Relaxed crystal structures

Rb2ThI6 (Fm-3m), relaxed in r2SCAN+rVV10:
{"group": "Fm-3m", "cell": {"a": 11.865}, "sites": [["Rb", "8c", 0.25, 0.25, 0.25], ["Th", "4a", 0, 0, 0], ["I", "24e", 0.2572, 0, 0]]}

Fr2ThBr6 (Fm-3m), relaxed in r2SCAN+rVV10:
{"group": "Fm-3m", "cell": {"a": 11.192}, "sites": [["Fr", "8c", 0.25, 0.25, 0.25], ["Th", "4a", 0, 0, 0], ["Br", "24e", 0.2533, 0, 0]]}

Fr2HfI6 (Fm-3m), relaxed in r2SCAN+rVV10:
{"group": "Fm-3m", "cell": {"a": 11.653}, "sites": [["Fr", "8c", 0.25, 0.25, 0.25], ["Hf", "4a", 0, 0, 0], ["I", "24e", 0.2443, 0, 0]]}

Ba2CaI6 (Fm-3m), relaxed in r2SCAN+rVV10:
{"group": "Fm-3m", "cell": {"a": 11.394}, "sites": [["Ba", "8c", 0.25, 0.25, 0.25], ["Ca", "4a", 0, 0, 0], ["I", "24e", 0.2606, 0, 0]]}
